Relaxed crystal structures

C2H4B2O2 (C2/c), relaxed in r2SCAN+rVV10:
{"group": "C2/c", "cell": {"a": 10.479, "b": 4.299, "c": 10.243, "beta": 99.03}, "sites": [["C", "8f", 0.1207, 0.2395, 0.1126], ["H", "8f", 0.0754, 0.2538, 0.8973], ["H", "8f", 0.1566, 0.136, 0.4834], ["B", "8f", 0.0785, 0.0691, 0.9863], ["O", "8f", 0.1475, 0.3608, 0.2117]]}

Ba3(BO3)As (P63/mmc), relaxed in r2SCAN+rVV10:
{"group": "P6_3/mmc", "cell": {"a": 5.514, "c": 13.794}, "sites": [["Ba", "2b", 0, 0, 0.25], ["Ba", "4f", "1/3", "2/3", 0.6013], ["B", "2c", "1/3", "2/3", 0.25], ["As", "2a", 0, 0, 0], ["O", "6h", 0.4786, 0.9572, 0.25]]}

BiSc3(BO3)4 (R32), relaxed in r2SCAN+rVV10:
{"group": "R32", "cell": {"a": 9.799, "c": 7.863}, "sites": [["Bi", "3a", 0, 0, 0], ["Sc", "9d", 0.5478, 0, 0], ["B", "3b", 0, 0, 0.5], ["B", "9e", 0.4523, 0, 0.5], ["O", "9e", 0.5919, 0, 0.5], ["O", "9e", 0.8597, 0, 0.5], ["O", "18f", 0.0194, 0.2111, 0.1788]]}

CdAlBO4 (I-4), relaxed in r2SCAN+rVV10:
{"group": "I-4", "cell": {"a": 4.743, "c": 6.985}, "sites": [["Cd", "2a", 0, 0, 0], ["Al", "2b", 0, 0, 0.5], ["B", "2c", 0, 0.5, 0.25], ["O", "8g", 0.1394, 0.2809, 0.3662]]}

CdAlBO4 (Pnma), relaxed in r2SCAN+rVV10:
{"group": "Pnma", "cell": {"a": 10.795, "b": 5.863, "c": 4.365}, "sites": [["Cd", "4c", 0.2243, 0.25, 0.4742], ["Al", "4a", 0, 0, 0], ["B", "4c", 0.4235, 0.25, 0.9051], ["O", "4c", 0.0522, 0.25, 0.7707], ["O", "4c", 0.4315, 0.25, 0.231], ["O", "8d", 0.134, 0.5458, 0.2622]]}

Mg2SiO4 (Pnma), no spin, relaxed in r2SCAN+rVV10:
{"group": "Pnma", "cell": {"a": 10.125, "b": 5.947, "c": 4.739}, "sites": [["Mg", "4a", 0, 0, 0], ["Mg", "4c", 0.2765, 0.25, 0.9908], ["Si", "4c", 0.0939, 0.25, 0.4259], ["O", "4c", 0.0916, 0.25, 0.7667], ["O", "4c", 0.4458, 0.25, 0.2225], ["O", "8d", 0.1634, 0.0318, 0.2752]]}
